Relaxed structures: I41/amd HfSiO4(100) on Fm-3m Na2O(111)

2 cells of HfSiO4(100) on 6 of Na2O(111), with [010] along [1-21]; the film is strained by +2.0% and −2.9% in the plane and +0.8% along its normal. The learned potential PET-MAD placed the film on the substrate, for up to three pairs of terminations. DFT then relaxed up to 6 Å on each side of the interface, with the rest of the substrate held and the rest of the film rigid, and the same atoms of each slab alone.

The interface (24 Hf, 72 Na, 132 O and 24 Si atoms), relaxed in r2SCAN+rVV10:
252
Lattice="0 6.6883 0 -11.5845 0 0 0 0 51.2" pbc="T T F"
Na -9.648 3.339 6.516
Na -5.787 3.339 6.516
Na -1.925 3.339 6.516
Na -11.579 6.683 6.516
Na -7.717 6.683 6.516
Na -3.856 6.683 6.516
O -9.649 1.113 7.339
O -5.787 1.113 7.339
O -1.926 1.113 7.339
O -11.579 4.457 7.339
O -7.718 4.457 7.339
O -3.856 4.457 7.339
Na -11.578 2.228 8.145
Na -7.717 2.228 8.145
Na -3.855 2.228 8.145
Na -9.648 5.572 8.145
Na -5.786 5.572 8.145
Na -1.925 5.572 8.145
Na -9.654 1.112 9.722
Na -5.792 1.112 9.722
Na -1.931 1.112 9.722
Na -7.723 4.456 9.722
Na -3.862 4.456 9.722
Na 0 4.456 9.722
O -11.582 2.228 10.501
O -7.72 2.228 10.501
O -3.859 2.228 10.501
O -9.651 5.572 10.501
O -5.789 5.572 10.501
O -1.928 5.572 10.501
Na -7.723 0 11.289
Na -3.861 0 11.289
Na 0 0 11.289
Na -9.654 3.344 11.289
Na -5.792 3.344 11.289
Na -1.931 3.344 11.289
Na -7.723 2.229 12.865
Na -3.861 2.229 12.865
Na 0 2.229 12.865
Na -9.654 5.574 12.865
Na -5.792 5.574 12.865
Na -1.931 5.574 12.865
O -7.723 0 13.654
O -3.861 0 13.654
O 0 0 13.654
O -9.654 3.344 13.654
O -5.792 3.344 13.654
O -1.931 3.344 13.654
Na -9.654 1.115 14.442
Na -5.792 1.115 14.442
Na -1.931 1.115 14.442
Na -7.723 4.459 14.442
Na -3.861 4.459 14.442
Na 0 4.459 14.442
Na -7.723 0 16.018
Na -3.861 0 16.018
Na 0 0 16.018
Na -9.654 3.344 16.018
Na -5.792 3.344 16.018
Na -1.931 3.344 16.018
O -9.654 1.115 16.806
O -5.792 1.115 16.806
O -1.931 1.115 16.806
O -7.723 4.459 16.806
O -3.861 4.459 16.806
O 0 4.459 16.806
Na -7.723 2.229 17.595
Na -3.861 2.229 17.595
Na 0 2.229 17.595
Na -9.654 5.574 17.595
Na -5.792 5.574 17.595
Na -1.931 5.574 17.595
Na -9.681 1.039 19.168
Na -5.791 1.125 19.183
Na -1.974 1.122 19.198
Na -7.678 4.461 19.164
Na -3.88 4.484 19.17
Na -0.095 4.457 19.177
O -5.811 5.597 19.944
O -7.768 2.226 19.959
O -3.886 2.222 19.953
O -0.014 2.223 20
O -9.686 5.513 19.955
O -1.973 5.591 19.964
Na -9.679 3.31 20.478
Na -7.745 6.665 20.722
Na -3.913 0.001 20.83
Na -5.751 3.382 20.759
Na -2.05 3.381 20.799
Na -0.046 6.649 20.751
Na -7.572 2.136 22.335
Na -9.686 5.648 22.324
Na -0.27 2.119 22.373
Na -5.915 5.612 22.407
Na -1.984 5.633 22.414
Na -3.933 2.147 22.493
O -7.858 0.012 23.023
O -5.841 3.372 23.02
O -2.035 3.358 23.09
O -11.573 6.646 23.064
O -3.929 6.667 23.281
Na -3.967 4.444 23.927
Na -9.712 0.839 24.174
Na -5.991 1.065 24.295
Na -1.821 1.14 24.314
Na -0.495 4.54 24.357
Na -7.365 4.319 24.479
O -9.5 2.974 24.953
O -0.472 2.802 25.892
O -1.296 6.126 25.947
O -6.085 2.776 26.037
O -7.026 6.146 25.981
Hf -10.11 2.848 26.729
O -10.524 0.667 26.842
O -2.605 1.596 27.029
O -4.77 4.933 27.043
O -10.551 4.974 26.964
Si -0.07 6.182 27.012
O -4.772 0.65 27.079
Si -1.483 2.806 27.123
O -2.606 4.012 27.095
Si -5.876 6.134 27.106
O -8.285 1.558 27.175
Si -7.238 2.791 27.18
O -8.245 4.066 27.178
Hf -4.419 2.791 27.301
Hf -2.922 6.143 27.264
Hf -8.698 6.155 27.29
O -0.56 2.791 28.425
O -6.811 6.146 28.437
O -1.009 6.204 28.364
O -6.228 2.797 28.464
O -9.787 2.819 29.241
O -3.965 2.799 29.292
O -9.115 6.166 29.278
O -3.307 6.151 29.273
Hf -11.581 2.812 30.42
O -11.204 0.699 30.497
O -5.402 0.7 30.495
O -7.667 1.577 30.487
O -1.88 1.56 30.499
Si -8.729 2.813 30.451
Hf -5.829 2.808 30.525
Si -2.887 2.811 30.51
O -7.666 4.047 30.487
O -1.881 4.064 30.488
O -11.206 4.931 30.486
O -5.398 4.915 30.494
Si -10.169 6.159 30.51
Hf -7.251 6.155 30.507
Si -4.369 6.153 30.507
Hf -1.442 6.16 30.497
O -9.734 2.809 31.724
O -3.942 2.809 31.724
O -9.115 6.158 31.724
O -3.323 6.158 31.724
O -6.218 2.811 32.566
O -0.426 2.811 32.566
O -6.84 6.156 32.568
O -1.048 6.156 32.568
O -10.563 0.711 33.798
O -4.77 0.711 33.798
O -8.288 1.569 33.799
O -2.496 1.569 33.799
Hf -10.152 2.812 33.797
Si -7.26 2.811 33.797
Hf -4.36 2.812 33.797
Si -1.468 2.811 33.797
O -8.289 4.052 33.796
O -2.497 4.052 33.796
O -10.561 4.913 33.795
O -4.769 4.913 33.795
Hf -8.697 6.156 33.797
Si -5.796 6.156 33.798
Hf -2.905 6.156 33.797
Si -0.004 6.156 33.798
O -6.219 2.814 35.028
O -0.427 2.814 35.028
O -6.838 6.153 35.028
O -1.046 6.153 35.028
O -9.736 2.812 35.872
O -3.944 2.812 35.872
O -9.114 6.156 35.87
O -3.322 6.156 35.87
O -11.185 0.708 37.1
O -5.393 0.708 37.1
O -7.665 1.569 37.099
O -1.872 1.569 37.099
Si -8.693 2.811 37.102
Hf -5.801 2.811 37.101
Si -2.9 2.811 37.102
Hf -0.009 2.811 37.101
O -7.667 4.055 37.102
O -1.874 4.055 37.102
O -11.184 4.913 37.103
O -5.392 4.913 37.103
Si -10.156 6.155 37.101
Hf -7.256 6.156 37.102
Si -4.364 6.155 37.101
Hf -1.464 6.156 37.102
O -9.734 2.809 38.332
O -3.942 2.809 38.332
O -9.115 6.158 38.332
O -3.323 6.158 38.332
O -6.218 2.811 39.175
O -0.426 2.811 39.175
O -6.84 6.156 39.177
O -1.048 6.156 39.177
O -10.559 0.704 40.408
O -4.766 0.704 40.408
O -8.293 1.574 40.408
O -2.5 1.574 40.408
Hf -10.133 2.812 40.413
Si -7.258 2.81 40.402
Hf -4.341 2.812 40.413
Si -1.466 2.81 40.402
O -8.292 4.047 40.406
O -2.5 4.047 40.406
O -10.558 4.918 40.407
O -4.766 4.918 40.407
Hf -8.717 6.156 40.413
Si -5.8 6.155 40.404
Hf -2.925 6.156 40.413
Si -0.008 6.155 40.404
O -6.189 2.812 41.621
O -0.397 2.812 41.621
O -6.87 6.154 41.621
O -1.078 6.154 41.621
O -9.693 2.811 42.485
O -3.901 2.811 42.485
O -9.154 6.154 42.486
O -3.362 6.154 42.486
Hf -11.551 2.81 43.655
Hf -5.758 2.81 43.655
Hf -7.299 6.154 43.657
Hf -1.507 6.154 43.657
O -11.223 0.666 43.841
O -5.431 0.666 43.841
O -7.625 1.608 43.842
O -1.833 1.608 43.842
Si -8.741 2.809 43.84
Si -2.948 2.809 43.84
O -7.626 4.012 43.843
O -1.833 4.012 43.843
O -11.225 4.952 43.844
O -5.433 4.952 43.844
Si -10.109 6.153 43.84
Si -4.317 6.153 43.84
O -9.933 2.81 44.912
O -4.141 2.81 44.912
O -8.918 6.155 44.912
O -3.126 6.155 44.912

The strained slab of I41/amd HfSiO4(100) alone (24 Hf, 96 O and 24 Si atoms), relaxed in r2SCAN+rVV10:
144
Lattice="0 6.6883 0 -11.5845 0 0 0 0 32" pbc="T T F"
O -6.175 2.739 6.544
O -0.383 2.739 6.544
O -7.203 6.083 6.545
O -1.411 6.083 6.545
O -10.681 0.594 7.614
O -4.889 0.594 7.614
O -8.49 1.54 7.614
O -2.698 1.54 7.614
Si -7.372 2.739 7.612
Si -1.58 2.739 7.612
O -8.49 3.938 7.613
O -2.697 3.938 7.613
O -10.681 4.884 7.614
O -4.889 4.884 7.614
Si -6.007 6.083 7.612
Si -0.214 6.083 7.612
Hf -10.349 2.739 7.792
Hf -4.556 2.739 7.792
Hf -8.823 6.083 7.792
Hf -3.03 6.083 7.792
O -6.421 2.74 8.965
O -0.629 2.74 8.965
O -6.958 6.083 8.966
O -1.166 6.083 8.966
O -9.929 2.74 9.83
O -4.137 2.74 9.83
O -9.242 6.083 9.83
O -3.45 6.083 9.83
O -11.35 0.632 11.039
O -5.557 0.632 11.039
O -7.822 1.503 11.039
O -2.03 1.503 11.039
Si -8.857 2.74 11.046
Hf -5.98 2.74 11.037
Si -3.064 2.74 11.046
Hf -0.188 2.74 11.037
O -7.822 3.977 11.04
O -2.03 3.977 11.04
O -11.349 4.847 11.041
O -5.557 4.847 11.041
Si -10.315 6.084 11.047
Hf -7.399 6.084 11.038
Si -4.522 6.084 11.047
Hf -1.607 6.084 11.038
O -9.895 2.737 12.274
O -4.103 2.737 12.274
O -9.276 6.087 12.274
O -3.484 6.087 12.274
O -6.379 2.74 13.117
O -0.587 2.74 13.117
O -7.001 6.085 13.119
O -1.209 6.085 13.119
O -10.723 0.64 14.349
O -4.931 0.64 14.349
O -8.449 1.498 14.35
O -2.656 1.498 14.35
Hf -10.313 2.74 14.348
Si -7.421 2.74 14.348
Hf -4.52 2.74 14.348
Si -1.629 2.74 14.348
O -8.45 3.981 14.347
O -2.658 3.981 14.347
O -10.722 4.842 14.346
O -4.929 4.842 14.346
Hf -8.858 6.084 14.348
Si -5.957 6.084 14.348
Hf -3.066 6.084 14.348
Si -0.165 6.084 14.348
O -6.38 2.743 15.579
O -0.588 2.743 15.579
O -6.999 6.082 15.578
O -1.207 6.082 15.578
O -9.897 2.74 16.423
O -4.105 2.74 16.423
O -9.275 6.084 16.421
O -3.483 6.084 16.421
O -11.346 0.636 17.651
O -5.554 0.636 17.651
O -7.825 1.498 17.65
O -2.033 1.498 17.65
Si -8.853 2.74 17.652
Hf -5.962 2.74 17.652
Si -3.061 2.74 17.652
Hf -0.169 2.74 17.652
O -7.827 3.984 17.653
O -2.035 3.984 17.653
O -11.345 4.842 17.654
O -5.553 4.842 17.654
Si -10.317 6.084 17.652
Hf -7.417 6.084 17.652
Si -4.525 6.084 17.652
Hf -1.624 6.084 17.652
O -9.895 2.737 18.883
O -4.103 2.737 18.883
O -9.276 6.087 18.883
O -3.484 6.087 18.883
O -6.379 2.74 19.725
O -0.587 2.74 19.725
O -7.001 6.085 19.727
O -1.209 6.085 19.727
O -10.719 0.632 20.959
O -4.927 0.632 20.959
O -8.453 1.503 20.959
O -2.661 1.503 20.959
Hf -10.294 2.741 20.964
Si -7.418 2.739 20.953
Hf -4.502 2.741 20.964
Si -1.626 2.739 20.953
O -8.453 3.975 20.957
O -2.66 3.975 20.957
O -10.719 4.847 20.957
O -4.927 4.847 20.957
Hf -8.877 6.085 20.964
Si -5.961 6.083 20.955
Hf -3.085 6.085 20.964
Si -0.169 6.083 20.955
O -6.35 2.74 22.172
O -0.558 2.74 22.172
O -7.031 6.082 22.172
O -1.238 6.082 22.172
O -9.854 2.74 23.036
O -4.062 2.74 23.036
O -9.315 6.082 23.037
O -3.523 6.082 23.037
Hf -5.919 2.739 24.206
Hf -0.127 2.739 24.206
Hf -7.46 6.083 24.207
Hf -1.668 6.083 24.207
O -11.384 0.595 24.392
O -5.592 0.595 24.392
O -7.786 1.536 24.392
O -1.993 1.536 24.392
Si -8.901 2.738 24.391
Si -3.109 2.738 24.391
O -7.786 3.941 24.394
O -1.994 3.941 24.394
O -11.386 4.881 24.394
O -5.593 4.881 24.394
Si -10.27 6.081 24.39
Si -4.478 6.081 24.39
O -10.093 2.738 25.463
O -4.301 2.738 25.463
O -9.079 6.083 25.463
O -3.287 6.083 25.463
